Relaxed structures from a DFT study of the 1/2⟨110⟩ edge dislocation in Ni (Fm-3m)

They can include metastable forms and reference structures, such as a clean host or a free molecule. Learned potentials proposed many of the starting structures, and made any amorphous part.

A clean dipole's atoms and cell (Ni372, net moment 239.2 μB), relaxed in RPBE:
372
Lattice="39.18 0 0 0.0683 24.6288 2.177 0 0 4.3539" pbc="T T T"
Ni 7.57 1.307 0.638
Ni 10.214 1.311 0.636
Ni 12.85 1.272 0.645
Ni 23.508 6.932 0.643
Ni 26.014 6.876 0.644
Ni 28.523 6.856 0.644
Ni 31.032 6.871 0.644
Ni 33.541 6.923 0.644
Ni 21.013 7.023 0.644
Ni 36.042 7.007 0.642
Ni 38.525 7.117 0.648
Ni 25.897 0.741 0.733
Ni 28.502 0.714 0.736
Ni 31.105 0.736 0.734
Ni 23.297 0.814 0.722
Ni 33.703 0.803 0.724
Ni 20.694 0.924 0.704
Ni 36.3 0.906 0.708
Ni 38.903 1.027 0.69
Ni 18.085 1.053 0.685
Ni 2.331 1.15 0.671
Ni 15.47 1.179 0.665
Ni 4.945 1.253 0.652
Ni 18.541 7.142 0.657
Ni 1.795 7.248 0.677
Ni 16.112 7.286 0.704
Ni 4.197 7.384 0.754
Ni 13.727 7.404 0.804
Ni 6.573 7.427 0.869
Ni 8.958 7.398 0.939
Ni 11.35 7.406 0.91
Ni 3.561 3.233 1.331
Ni 6.206 3.316 1.293
Ni 8.885 3.328 1.268
Ni 11.573 3.319 1.279
Ni 14.237 3.261 1.315
Ni 24.645 2.808 1.41
Ni 27.22 2.761 1.416
Ni 29.794 2.759 1.417
Ni 32.367 2.801 1.413
Ni 22.065 2.894 1.397
Ni 34.943 2.881 1.401
Ni 19.474 3.008 1.377
Ni 37.527 2.987 1.383
Ni 0.944 3.11 1.361
Ni 16.867 3.139 1.35
Ni 27.291 8.922 1.364
Ni 29.772 8.92 1.364
Ni 22.34 9.034 1.383
Ni 24.812 8.959 1.371
Ni 32.253 8.951 1.37
Ni 34.729 9.02 1.379
Ni 19.883 9.146 1.401
Ni 37.192 9.124 1.393
Ni 0.459 9.252 1.418
Ni 17.444 9.284 1.432
Ni 24.912 15.146 1.356
Ni 32.179 15.135 1.357
Ni 22.484 15.229 1.413
Ni 34.608 15.214 1.413
Ni 2.891 9.388 1.459
Ni 15.015 9.419 1.48
Ni 5.32 9.483 1.514
Ni 12.587 9.486 1.538
Ni 37.039 15.348 1.458
Ni 20.055 15.37 1.458
Ni 0.302 15.479 1.487
Ni 17.612 15.504 1.487
Ni 2.762 15.589 1.502
Ni 15.151 15.609 1.502
Ni 5.237 15.665 1.511
Ni 7.717 15.703 1.518
Ni 10.198 15.706 1.52
Ni 12.678 15.677 1.513
Ni 7.746 9.499 1.563
Ni 10.165 9.492 1.572
Ni 7.538 5.332 1.848
Ni 10.234 5.327 1.832
Ni 4.811 5.299 1.941
Ni 12.948 5.31 1.891
Ni 28.548 17.23 1.942
Ni 2.139 5.192 2.026
Ni 15.661 5.223 1.996
Ni 26.159 17.214 1.99
Ni 30.937 17.204 1.994
Ni 25.97 4.824 2.109
Ni 28.514 4.801 2.112
Ni 31.057 4.819 2.111
Ni 23.422 4.884 2.1
Ni 33.603 4.875 2.104
Ni 20.865 4.977 2.083
Ni 36.155 4.963 2.09
Ni 18.287 5.094 2.054
Ni 38.72 5.071 2.067
Ni 26.077 11.001 2.091
Ni 28.537 10.983 2.082
Ni 30.998 10.995 2.09
Ni 33.46 11.042 2.108
Ni 23.618 11.054 2.111
Ni 35.915 11.136 2.129
Ni 21.165 11.155 2.134
Ni 23.783 17.236 2.103
Ni 33.313 17.223 2.107
Ni 8.963 23.911 2.147
Ni 11.569 23.894 2.149
Ni 18.723 11.288 2.16
Ni 38.361 11.261 2.153
Ni 1.621 11.395 2.181
Ni 16.285 11.425 2.191
Ni 4.064 11.507 2.214
Ni 13.841 11.523 2.227
Ni 6.512 11.562 2.248
Ni 21.392 17.368 2.192
Ni 35.706 17.351 2.194
Ni 18.953 17.508 2.231
Ni 38.147 17.485 2.232
Ni 1.445 17.599 2.241
Ni 16.475 17.622 2.24
Ni 3.944 17.689 2.24
Ni 6.451 17.747 2.239
Ni 13.976 17.707 2.24
Ni 8.961 17.77 2.239
Ni 11.47 17.756 2.239
Ni 27.243 23.318 2.246
Ni 29.889 23.315 2.246
Ni 24.611 23.367 2.234
Ni 32.518 23.358 2.235
Ni 21.993 23.469 2.214
Ni 35.132 23.453 2.215
Ni 19.379 23.598 2.194
Ni 37.742 23.575 2.196
Ni 1.166 23.698 2.179
Ni 16.771 23.724 2.175
Ni 3.764 23.805 2.162
Ni 14.17 23.829 2.158
Ni 6.361 23.881 2.15
Ni 8.955 11.571 2.267
Ni 11.396 11.563 2.258
Ni 3.638 1.206 2.838
Ni 14.161 1.232 2.831
Ni 6.255 1.287 2.82
Ni 8.891 1.314 2.813
Ni 11.535 1.298 2.816
Ni 24.761 6.899 2.82
Ni 27.268 6.861 2.821
Ni 29.778 6.859 2.821
Ni 32.287 6.893 2.821
Ni 22.259 6.973 2.82
Ni 34.793 6.961 2.82
Ni 19.773 7.079 2.825
Ni 37.287 7.06 2.82
Ni 0.576 7.18 2.835
Ni 24.877 13.085 2.822
Ni 27.322 13.058 2.796
Ni 29.762 13.055 2.796
Ni 32.208 13.075 2.822
Ni 27.199 0.722 2.912
Ni 29.804 0.719 2.912
Ni 24.597 0.772 2.905
Ni 32.405 0.764 2.907
Ni 21.996 0.866 2.891
Ni 35.001 0.851 2.893
Ni 19.391 0.988 2.872
Ni 37.601 0.965 2.876
Ni 1.026 1.089 2.858
Ni 16.778 1.118 2.852
Ni 17.32 7.212 2.851
Ni 3.002 7.319 2.886
Ni 14.916 7.357 2.925
Ni 34.654 13.149 2.856
Ni 22.432 13.164 2.858
Ni 19.993 13.294 2.891
Ni 37.095 13.272 2.888
Ni 0.357 13.405 2.915
Ni 17.553 13.433 2.919
Ni 2.805 13.523 2.938
Ni 15.104 13.545 2.942
Ni 7.692 19.816 2.949
Ni 10.235 19.822 2.949
Ni 5.386 7.423 2.988
Ni 12.54 7.416 3.039
Ni 5.263 13.603 2.957
Ni 7.725 13.638 2.974
Ni 10.186 13.64 2.977
Ni 12.646 13.613 2.963
Ni 20.479 19.492 3.019
Ni 36.632 19.471 3.018
Ni 17.891 19.614 2.984
Ni 39.217 19.59 2.985
Ni 2.597 19.693 2.965
Ni 15.329 19.716 2.964
Ni 5.147 19.772 2.953
Ni 12.779 19.787 2.953
Ni 7.763 7.412 3.092
Ni 10.156 7.396 3.114
Ni 23.13 19.368 3.092
Ni 33.988 19.354 3.087
Ni 25.858 19.305 3.196
Ni 28.56 19.297 3.23
Ni 31.263 19.296 3.192
Ni 10.23 3.326 3.446
Ni 38.823 3.047 3.55
Ni 18.173 3.073 3.541
Ni 2.249 3.173 3.524
Ni 15.555 3.204 3.511
Ni 4.879 3.284 3.489
Ni 7.542 3.328 3.454
Ni 12.91 3.301 3.473
Ni 26.051 8.936 3.544
Ni 28.531 8.917 3.54
Ni 31.012 8.931 3.543
Ni 26.125 15.134 3.508
Ni 28.545 15.133 3.486
Ni 30.966 15.126 3.508
Ni 23.356 2.847 3.581
Ni 25.933 2.779 3.591
Ni 28.507 2.754 3.594
Ni 31.08 2.775 3.593
Ni 33.654 2.837 3.585
Ni 20.772 2.948 3.564
Ni 36.233 2.932 3.57
Ni 23.575 8.991 3.554
Ni 33.492 8.98 3.551
Ni 21.109 9.086 3.567
Ni 35.963 9.068 3.562
Ni 18.661 9.213 3.591
Ni 38.418 9.185 3.58
Ni 1.676 9.32 3.614
Ni 16.229 9.356 3.631
Ni 23.698 15.177 3.562
Ni 33.394 15.164 3.563
Ni 21.27 15.297 3.615
Ni 35.823 15.279 3.615
Ni 6.391 21.842 3.645
Ni 8.964 21.871 3.643
Ni 11.538 21.854 3.645
Ni 4.105 9.445 3.663
Ni 6.534 9.499 3.719
Ni 8.956 9.495 3.75
Ni 11.375 9.492 3.737
Ni 13.801 9.463 3.686
Ni 18.836 15.44 3.651
Ni 38.258 15.415 3.651
Ni 1.53 15.537 3.672
Ni 3.998 15.632 3.684
Ni 13.916 15.648 3.685
Ni 16.384 15.561 3.672
Ni 6.477 15.689 3.692
Ni 8.958 15.709 3.697
Ni 11.438 15.696 3.694
Ni 21.906 21.445 3.719
Ni 35.213 21.429 3.719
Ni 19.292 21.578 3.69
Ni 37.823 21.555 3.692
Ni 1.236 21.674 3.671
Ni 16.697 21.699 3.669
Ni 3.817 21.773 3.655
Ni 14.114 21.795 3.653
Ni 24.545 21.337 3.757
Ni 27.219 21.301 3.788
Ni 29.907 21.297 3.787
Ni 32.578 21.327 3.755
Ni 8.888 5.33 4.008
Ni 11.585 5.324 4.027
Ni 6.177 5.325 4.063
Ni 14.315 5.276 4.124
Ni 27.351 17.226 4.13
Ni 29.745 17.221 4.133
Ni 19.58 5.033 4.247
Ni 0.833 5.131 4.227
Ni 16.983 5.159 4.207
Ni 3.463 5.252 4.168
Ni 24.971 17.21 4.221
Ni 32.125 17.198 4.225
Ni 24.697 4.849 4.282
Ni 27.242 4.808 4.288
Ni 29.785 4.806 4.289
Ni 32.329 4.843 4.285
Ni 22.145 4.927 4.27
Ni 34.878 4.915 4.275
Ni 37.435 5.015 4.257
Ni 24.847 11.022 4.277
Ni 27.307 10.988 4.261
Ni 29.767 10.985 4.261
Ni 32.229 11.013 4.276
Ni 22.39 11.099 4.299
Ni 34.689 11.084 4.295
Ni 19.943 11.219 4.323
Ni 37.139 11.196 4.317
Ni 0.401 11.328 4.343
Ni 22.592 17.294 4.331
Ni 34.505 17.28 4.334
Ni 2.466 23.754 4.347
Ni 5.062 23.848 4.332
Ni 15.47 23.78 4.343
Ni 7.661 23.902 4.325
Ni 10.266 23.908 4.325
Ni 12.87 23.867 4.33
Ni 17.504 11.359 4.352
Ni 2.842 11.456 4.374
Ni 5.288 11.542 4.408
Ni 12.618 11.549 4.421
Ni 15.064 11.482 4.385
Ni 7.734 11.57 4.438
Ni 10.175 11.569 4.443
Ni 20.178 17.441 4.394
Ni 36.921 17.42 4.395
Ni 0.202 17.545 4.416
Ni 2.693 17.648 4.418
Ni 17.717 17.569 4.414
Ni 5.197 17.723 4.416
Ni 12.724 17.736 4.416
Ni 15.227 17.669 4.417
Ni 7.706 17.763 4.416
Ni 10.215 17.768 4.416
Ni 25.924 23.336 4.419
Ni 28.566 23.312 4.424
Ni 31.207 23.33 4.419
Ni 23.302 23.413 4.402
Ni 33.826 23.4 4.402
Ni 20.685 23.532 4.381
Ni 36.438 23.513 4.383
Ni 39.045 23.637 4.364
Ni 18.074 23.662 4.361
Ni 23.654 13.117 5.017
Ni 26.1 13.067 4.984
Ni 28.542 13.055 4.969
Ni 30.984 13.06 4.983
Ni 33.431 13.104 5.016
Ni 35.875 13.206 5.049
Ni 21.212 13.225 5.052
Ni 38.315 13.339 5.079
Ni 18.774 13.365 5.083
Ni 1.58 13.468 5.104
Ni 16.33 13.494 5.108
Ni 4.033 13.569 5.124
Ni 6.494 13.626 5.143
Ni 11.416 13.631 5.149
Ni 13.876 13.585 5.13
Ni 3.873 19.736 5.135
Ni 16.608 19.668 5.15
Ni 6.42 19.799 5.127
Ni 8.963 19.824 5.125
Ni 11.507 19.809 5.127
Ni 14.053 19.756 5.134
Ni 8.956 13.642 5.155
Ni 21.794 19.427 5.226
Ni 35.32 19.41 5.223
Ni 37.929 19.532 5.176
Ni 1.319 19.644 5.151
Ni 19.18 19.555 5.176
Ni 24.49 19.326 5.324
Ni 32.63 19.314 5.318
Ni 27.213 19.299 5.4
Ni 29.907 19.294 5.398
Ni 27.336 15.133 5.668
Ni 29.755 15.129 5.669
Ni 2.527 21.727 5.839
Ni 5.104 21.812 5.826
Ni 12.826 21.83 5.825
Ni 15.404 21.75 5.837
Ni 7.678 21.862 5.82
Ni 10.251 21.868 5.82
Ni 23.221 21.385 5.914
Ni 33.9 21.372 5.913
Ni 20.596 21.512 5.881
Ni 36.521 21.492 5.881
Ni 17.992 21.641 5.856
Ni 39.121 21.616 5.858
Ni 25.878 21.311 5.952
Ni 28.563 21.298 5.97
Ni 31.247 21.304 5.951

A clean dipole's atoms and cell (Ni372, net moment 239.2 μB), relaxed in RPBE:
372
Lattice="39.1815 0 0 0.065 24.6281 2.177 0 0 4.3539" pbc="T T T"
Ni 5.105 1.24 0.645
Ni 7.729 1.294 0.631
Ni 10.374 1.3 0.629
Ni 13.01 1.262 0.638
Ni 28.684 6.846 0.636
Ni 23.669 6.924 0.636
Ni 26.175 6.867 0.636
Ni 31.193 6.861 0.637
Ni 33.702 6.911 0.636
Ni 21.174 7.015 0.637
Ni 36.203 6.995 0.635
Ni 18.702 7.134 0.65
Ni 38.687 7.105 0.64
Ni 26.057 0.733 0.726
Ni 28.661 0.705 0.729
Ni 31.265 0.725 0.727
Ni 23.457 0.806 0.714
Ni 33.863 0.791 0.717
Ni 20.854 0.916 0.697
Ni 36.46 0.893 0.701
Ni 18.244 1.045 0.677
Ni 39.064 1.014 0.683
Ni 2.491 1.138 0.665
Ni 15.629 1.171 0.657
Ni 1.955 7.235 0.67
Ni 16.273 7.278 0.697
Ni 4.357 7.371 0.747
Ni 13.888 7.394 0.797
Ni 6.734 7.415 0.861
Ni 9.119 7.387 0.932
Ni 11.511 7.395 0.904
Ni 17.026 3.131 1.342
Ni 3.72 3.22 1.324
Ni 6.365 3.303 1.286
Ni 9.045 3.316 1.261
Ni 11.731 3.308 1.271
Ni 14.395 3.252 1.308
Ni 25.073 15.136 1.35
Ni 32.341 15.124 1.349
Ni 29.954 2.749 1.41
Ni 24.805 2.8 1.403
Ni 27.38 2.752 1.409
Ni 32.527 2.79 1.405
Ni 22.225 2.886 1.389
Ni 35.103 2.869 1.394
Ni 19.634 3.001 1.369
Ni 37.687 2.975 1.376
Ni 1.103 3.097 1.354
Ni 24.973 8.95 1.365
Ni 27.452 8.913 1.357
Ni 29.933 8.909 1.357
Ni 32.414 8.94 1.363
Ni 22.501 9.025 1.376
Ni 34.89 9.008 1.372
Ni 20.044 9.137 1.394
Ni 37.354 9.111 1.385
Ni 0.619 9.238 1.41
Ni 17.605 9.275 1.425
Ni 22.645 15.221 1.407
Ni 34.77 15.201 1.406
Ni 3.051 9.375 1.452
Ni 15.176 9.41 1.474
Ni 5.48 9.47 1.507
Ni 12.748 9.476 1.531
Ni 37.2 15.335 1.451
Ni 20.216 15.362 1.452
Ni 0.462 15.466 1.479
Ni 17.772 15.495 1.48
Ni 2.922 15.576 1.495
Ni 15.311 15.6 1.495
Ni 5.396 15.653 1.504
Ni 7.876 15.691 1.511
Ni 10.358 15.695 1.513
Ni 12.837 15.666 1.506
Ni 7.907 9.487 1.555
Ni 10.326 9.481 1.565
Ni 7.698 5.32 1.841
Ni 10.393 5.316 1.825
Ni 4.971 5.287 1.933
Ni 13.106 5.3 1.883
Ni 28.71 17.22 1.934
Ni 18.447 5.086 2.046
Ni 2.299 5.18 2.019
Ni 15.819 5.214 1.987
Ni 26.32 17.204 1.984
Ni 31.099 17.195 1.985
Ni 26.13 4.815 2.101
Ni 28.674 4.792 2.104
Ni 31.218 4.809 2.103
Ni 23.582 4.876 2.092
Ni 33.764 4.864 2.097
Ni 21.025 4.969 2.075
Ni 36.316 4.95 2.083
Ni 38.882 5.059 2.06
Ni 23.779 11.046 2.104
Ni 26.238 10.991 2.084
Ni 28.698 10.974 2.075
Ni 31.159 10.984 2.083
Ni 33.621 11.031 2.101
Ni 21.326 11.146 2.127
Ni 36.077 11.123 2.121
Ni 38.523 11.248 2.145
Ni 23.945 17.227 2.098
Ni 33.475 17.211 2.098
Ni 6.518 23.868 2.144
Ni 9.12 23.899 2.14
Ni 11.725 23.882 2.142
Ni 18.884 11.28 2.153
Ni 1.782 11.382 2.174
Ni 16.446 11.416 2.184
Ni 4.224 11.494 2.206
Ni 6.672 11.55 2.24
Ni 14.002 11.513 2.22
Ni 35.868 17.337 2.187
Ni 21.552 17.36 2.186
Ni 19.113 17.5 2.224
Ni 38.307 17.472 2.225
Ni 1.604 17.586 2.234
Ni 16.634 17.613 2.233
Ni 4.102 17.677 2.233
Ni 6.61 17.735 2.232
Ni 11.629 17.745 2.232
Ni 14.135 17.697 2.233
Ni 9.119 17.758 2.232
Ni 27.399 23.309 2.239
Ni 30.045 23.305 2.239
Ni 32.674 23.347 2.228
Ni 24.768 23.359 2.227
Ni 35.289 23.44 2.209
Ni 22.15 23.461 2.207
Ni 19.535 23.589 2.187
Ni 37.899 23.561 2.19
Ni 1.322 23.684 2.172
Ni 16.927 23.715 2.167
Ni 3.921 23.792 2.155
Ni 14.326 23.818 2.151
Ni 9.115 11.56 2.26
Ni 11.556 11.552 2.251
Ni 16.937 1.11 2.844
Ni 3.797 1.194 2.832
Ni 14.321 1.222 2.824
Ni 6.414 1.274 2.813
Ni 9.05 1.302 2.806
Ni 11.695 1.287 2.809
Ni 29.938 6.849 2.814
Ni 24.921 6.891 2.813
Ni 27.429 6.852 2.813
Ni 32.448 6.882 2.814
Ni 34.954 6.949 2.812
Ni 22.419 6.965 2.813
Ni 37.448 7.047 2.813
Ni 19.934 7.071 2.817
Ni 0.736 7.167 2.828
Ni 17.481 7.204 2.844
Ni 27.483 13.049 2.789
Ni 29.924 13.045 2.789
Ni 25.038 13.076 2.816
Ni 32.369 13.064 2.814
Ni 34.816 13.136 2.849
Ni 27.359 0.713 2.905
Ni 29.964 0.709 2.905
Ni 24.756 0.764 2.898
Ni 32.564 0.753 2.9
Ni 35.161 0.839 2.886
Ni 22.156 0.858 2.883
Ni 19.55 0.98 2.864
Ni 37.761 0.953 2.869
Ni 1.186 1.077 2.851
Ni 3.162 7.306 2.878
Ni 15.077 7.348 2.918
Ni 22.593 13.156 2.852
Ni 20.154 13.286 2.884
Ni 37.257 13.258 2.88
Ni 0.517 13.392 2.908
Ni 17.714 13.424 2.912
Ni 2.965 13.511 2.93
Ni 15.264 13.536 2.935
Ni 5.305 19.759 2.947
Ni 7.85 19.804 2.942
Ni 10.393 19.81 2.942
Ni 12.937 19.776 2.946
Ni 5.546 7.41 2.98
Ni 12.701 7.405 3.033
Ni 5.423 13.591 2.95
Ni 7.885 13.626 2.967
Ni 10.346 13.629 2.97
Ni 12.806 13.602 2.956
Ni 20.637 19.483 3.012
Ni 36.789 19.458 3.012
Ni 0.194 19.577 2.979
Ni 18.049 19.605 2.977
Ni 2.755 19.68 2.959
Ni 15.487 19.706 2.957
Ni 7.923 7.4 3.084
Ni 10.316 7.385 3.108
Ni 34.142 19.341 3.083
Ni 23.286 19.359 3.084
Ni 26.014 19.295 3.188
Ni 28.715 19.287 3.223
Ni 31.417 19.286 3.186
Ni 7.702 3.315 3.447
Ni 10.389 3.314 3.439
Ni 38.984 3.034 3.542
Ni 18.332 3.065 3.533
Ni 2.409 3.16 3.517
Ni 15.714 3.196 3.503
Ni 5.038 3.271 3.482
Ni 13.068 3.29 3.465
Ni 26.212 8.927 3.537
Ni 28.692 8.907 3.533
Ni 31.173 8.92 3.536
Ni 23.736 8.982 3.547
Ni 33.653 8.969 3.544
Ni 26.286 15.124 3.501
Ni 28.707 15.123 3.479
Ni 31.127 15.116 3.501
Ni 28.667 2.745 3.587
Ni 23.516 2.839 3.574
Ni 26.093 2.771 3.584
Ni 31.24 2.764 3.585
Ni 33.815 2.825 3.578
Ni 20.931 2.94 3.557
Ni 36.394 2.919 3.563
Ni 21.27 9.077 3.56
Ni 36.124 9.055 3.555
Ni 18.822 9.204 3.584
Ni 38.579 9.172 3.573
Ni 1.837 9.307 3.606
Ni 16.39 9.347 3.624
Ni 23.859 15.168 3.556
Ni 33.556 15.152 3.555
Ni 21.431 15.289 3.609
Ni 35.984 15.265 3.607
Ni 18.996 15.431 3.645
Ni 38.42 15.402 3.644
Ni 3.973 21.76 3.648
Ni 6.548 21.83 3.638
Ni 11.695 21.843 3.638
Ni 14.272 21.784 3.646
Ni 9.122 21.859 3.636
Ni 4.266 9.432 3.655
Ni 6.694 9.486 3.712
Ni 9.117 9.483 3.743
Ni 11.536 9.481 3.73
Ni 13.962 9.454 3.68
Ni 1.69 15.524 3.665
Ni 4.158 15.619 3.677
Ni 14.075 15.638 3.678
Ni 16.544 15.552 3.666
Ni 6.636 15.676 3.685
Ni 9.117 15.697 3.69
Ni 11.598 15.685 3.687
Ni 24.701 21.329 3.749
Ni 32.734 21.316 3.749
Ni 22.063 21.437 3.712
Ni 35.369 21.416 3.713
Ni 37.98 21.542 3.686
Ni 19.449 21.569 3.683
Ni 1.392 21.66 3.664
Ni 16.854 21.689 3.661
Ni 27.375 21.292 3.781
Ni 30.062 21.287 3.781
Ni 9.047 5.318 4.001
Ni 11.743 5.313 4.02
Ni 6.337 5.313 4.056
Ni 14.472 5.267 4.115
Ni 27.513 17.216 4.124
Ni 29.907 17.211 4.124
Ni 19.74 5.025 4.239
Ni 37.596 5.002 4.25
Ni 0.993 5.118 4.22
Ni 3.623 5.239 4.161
Ni 17.141 5.15 4.199
Ni 25.132 17.2 4.215
Ni 32.287 17.188 4.216
Ni 24.857 4.841 4.275
Ni 27.403 4.798 4.28
Ni 29.946 4.795 4.281
Ni 32.49 4.832 4.278
Ni 22.305 4.919 4.262
Ni 35.039 4.903 4.268
Ni 25.008 11.013 4.271
Ni 27.468 10.979 4.254
Ni 29.929 10.975 4.254
Ni 32.391 11.002 4.268
Ni 22.551 11.09 4.292
Ni 34.85 11.071 4.288
Ni 20.104 11.21 4.316
Ni 37.301 11.183 4.309
Ni 0.562 11.315 4.336
Ni 17.665 11.35 4.345
Ni 22.753 17.286 4.326
Ni 34.666 17.267 4.326
Ni 2.622 23.741 4.341
Ni 5.219 23.835 4.325
Ni 15.626 23.771 4.336
Ni 7.818 23.889 4.318
Ni 10.423 23.897 4.317
Ni 13.026 23.856 4.322
Ni 3.002 11.443 4.367
Ni 5.448 11.529 4.401
Ni 12.779 11.538 4.414
Ni 15.225 11.472 4.379
Ni 7.894 11.558 4.43
Ni 10.336 11.558 4.436
Ni 20.338 17.433 4.387
Ni 37.082 17.407 4.388
Ni 0.361 17.531 4.409
Ni 2.851 17.635 4.411
Ni 17.877 17.56 4.407
Ni 5.355 17.71 4.409
Ni 12.883 17.726 4.409
Ni 15.386 17.659 4.41
Ni 7.864 17.751 4.409
Ni 10.374 17.756 4.409
Ni 26.081 23.327 4.411
Ni 28.722 23.302 4.417
Ni 31.362 23.319 4.412
Ni 23.458 23.404 4.394
Ni 33.982 23.388 4.396
Ni 20.842 23.524 4.373
Ni 36.595 23.499 4.376
Ni 39.202 23.624 4.358
Ni 18.23 23.654 4.354
Ni 28.703 13.045 4.962
Ni 31.145 13.049 4.976
Ni 23.815 13.108 5.011
Ni 26.261 13.057 4.977
Ni 33.593 13.092 5.009
Ni 21.373 13.217 5.045
Ni 36.037 13.193 5.042
Ni 38.477 13.326 5.072
Ni 18.935 13.356 5.076
Ni 1.74 13.455 5.097
Ni 16.491 13.485 5.101
Ni 4.193 13.556 5.117
Ni 6.654 13.613 5.136
Ni 9.116 13.631 5.147
Ni 11.576 13.62 5.142
Ni 14.036 13.575 5.123
Ni 1.476 19.631 5.144
Ni 4.03 19.723 5.129
Ni 14.211 19.745 5.127
Ni 16.766 19.659 5.142
Ni 6.577 19.786 5.12
Ni 9.121 19.812 5.118
Ni 11.665 19.798 5.12
Ni 21.951 19.419 5.218
Ni 35.476 19.397 5.218
Ni 19.338 19.546 5.169
Ni 38.087 19.519 5.17
Ni 24.646 19.317 5.316
Ni 32.784 19.303 5.314
Ni 27.369 19.289 5.392
Ni 30.062 19.284 5.392
Ni 27.497 15.123 5.662
Ni 29.916 15.119 5.661
Ni 18.15 21.632 5.848
Ni 2.684 21.713 5.833
Ni 15.562 21.741 5.829
Ni 5.261 21.8 5.819
Ni 7.835 21.85 5.813
Ni 12.983 21.819 5.818
Ni 10.408 21.857 5.813
Ni 26.034 21.302 5.945
Ni 31.402 21.293 5.945
Ni 23.378 21.376 5.907
Ni 34.055 21.359 5.907
Ni 20.753 21.503 5.873
Ni 36.677 21.479 5.875
Ni 0.097 21.603 5.851
Ni 28.719 21.289 5.962
